Relaxed crystal structures

SnSb2Te (R3m), relaxed in r2SCAN:
{"group": "R3m", "cell": {"a": 4.341, "c": 24.409}, "sites": [["Sn", "3a", 0, 0, 0], ["Sb", "3a", 0, 0, 0.2412], ["Sb", "3a", 0, 0, 0.5127], ["Te", "3a", 0, 0, 0.7311]]}

Sn3Sb2Te3 (Pm-3m), relaxed in r2SCAN:
{"group": "Pm-3m", "cell": {"a": 6.285}, "sites": [["Sb", "1a", 0, 0, 0], ["Sb", "1b", 0.5, 0.5, 0.5], ["Sn", "3c", 0, 0.5, 0.5], ["Te", "3d", 0.5, 0, 0]]}

SnSbTe (P-3m1), relaxed in r2SCAN:
{"group": "P-3m1", "cell": {"a": 4.447, "c": 10.928}, "sites": [["Sb", "1a", 0, 0, 0], ["Sb", "1b", 0, 0, 0.5], ["Te", "2d", "1/3", "2/3", 0.1613], ["Sn", "2d", "1/3", "2/3", 0.6521]]}

Sn2Sb3Te2 (R-3m), relaxed in r2SCAN:
{"group": "R-3m", "cell": {"a": 4.355, "c": 39.219}, "sites": [["Sb", "3a", 0, 0, 0], ["Sb", "6c", 0, 0, 0.1394], ["Te", "6c", 0, 0, 0.2867], ["Sn", "6c", 0, 0, 0.4341]]}

SnSb2Te (R-3m), relaxed in r2SCAN:
{"group": "R-3m", "cell": {"a": 4.413, "c": 43.579}, "sites": [["Sb", "3a", 0, 0, 0], ["Sb", "3b", 0, 0, 0.5], ["Sb", "6c", 0, 0, 0.1257], ["Sn", "6c", 0, 0, 0.2454], ["Te", "6c", 0, 0, 0.3745]]}

Sn4SbAsTe4 (R-3m), relaxed in r2SCAN:
{"group": "R-3m", "cell": {"a": 4.388, "c": 55.307}, "sites": [["Sb", "3a", 0, 0, 0], ["As", "3b", 0, 0, 0.5], ["Te", "6c", 0, 0, 0.1013], ["Sn", "6c", 0, 0, 0.1932], ["Te", "6c", 0, 0, 0.3009], ["Sn", "6c", 0, 0, 0.4039]]}

Sn2SbTe2 (Immm), relaxed in r2SCAN:
{"group": "Immm", "cell": {"a": 4.451, "b": 6.343, "c": 22.552}, "sites": [["Sb", "2a", 0, 0, 0], ["Sb", "2d", 0.5, 0, 0.5], ["Sn", "4i", 0, 0, 0.2046], ["Sn", "4i", 0, 0, 0.4079], ["Te", "4j", 0.5, 0, 0.0959], ["Te", "4j", 0.5, 0, 0.2979]]}

Sn3Sb2Te3 (P4/mmm), relaxed in r2SCAN:
{"group": "P4/mmm", "cell": {"a": 4.456, "c": 12.63}, "sites": [["Sb", "1a", 0, 0, 0], ["Sb", "1c", 0.5, 0.5, 0], ["Te", "2g", 0, 0, 0.2481], ["Sn", "2h", 0.5, 0.5, 0.2443], ["Sn", "1b", 0, 0, 0.5], ["Te", "1d", 0.5, 0.5, 0.5]]}

Sn3Sb2Te3 (P4/mmm), relaxed in PBE:
{"group": "P4/mmm", "cell": {"a": 4.487, "c": 12.727}, "sites": [["Sb", "1a", 0, 0, 0], ["Sb", "1c", 0.5, 0.5, 0], ["Te", "2g", 0, 0, 0.2485], ["Sn", "2h", 0.5, 0.5, 0.2455], ["Sn", "1b", 0, 0, 0.5], ["Te", "1d", 0.5, 0.5, 0.5]]}

SnSbTe (P4/nmm), relaxed in r2SCAN:
{"group": "P4/nmm", "origin": 2, "cell": {"a": 4.453, "c": 19.045}, "sites": [["Sb", "2c", 0.25, 0.25, 0.0716], ["Te", "2c", 0.25, 0.25, 0.2505], ["Sn", "2c", 0.25, 0.25, 0.4132], ["Te", "2c", 0.25, 0.25, 0.584], ["Sn", "2c", 0.25, 0.25, 0.7482], ["Sb", "2c", 0.25, 0.25, 0.9193]]}

Sn3Sb2Te3 (Amm2), relaxed in r2SCAN:
{"group": "Amm2", "cell": {"a": 12.665, "b": 6.321, "c": 6.416}, "sites": [["Sb", "2a", 0, 0, 0.0716], ["Sb", "2a", 0, 0, 0.515], ["Te", "4c", 0.2487, 0, 1.0053], ["Sn", "4c", 0.2458, 0, 0.5374], ["Sn", "2b", 0.5, 0, 0.0361], ["Te", "2b", 0.5, 0, 0.498]]}

Sn2SbTe2 (I4/mmm), relaxed in r2SCAN:
{"group": "I4/mmm", "cell": {"a": 4.47, "c": 31.629}, "sites": [["Sb", "2a", 0, 0, 0], ["Sb", "2b", 0, 0, 0.5], ["Te", "4e", 0, 0, 0.0985], ["Sn", "4e", 0, 0, 0.2013], ["Te", "4e", 0, 0, 0.2995], ["Sn", "4e", 0, 0, 0.4033]]}
